Relaxed surfaces of TeGaGe2In (R3m)

Miller indices refer to the conventional cell with roughly a = 4.1 Å, c = 27.4 Å. A slab's termination, or an adsorbate's site, needn't be the most stable one. Unless it was free, the lattice is the bulk crystal's, which may come from another functional.

A (0001) slab (2 Ga, 4 Ge, 2 In and 2 Te atoms), relaxed in r2SCAN+rVV10 with the first 4 atoms held:
10
Lattice="4.0551 0 0 -2.0276 3.5118 0 0 0 30.0791" pbc="T T F"
Ge 2.028 1.171 11.927
In 0 0 13.825
Te 0 2.341 16.254
Ga 2.028 1.171 17.614
Te 0 0 7.296
Ga 0 2.341 8.551
Ge 0 2.341 10.989
Ge 2.028 1.171 20.078
Ge 0 0 21.035
In 0 2.341 23.038
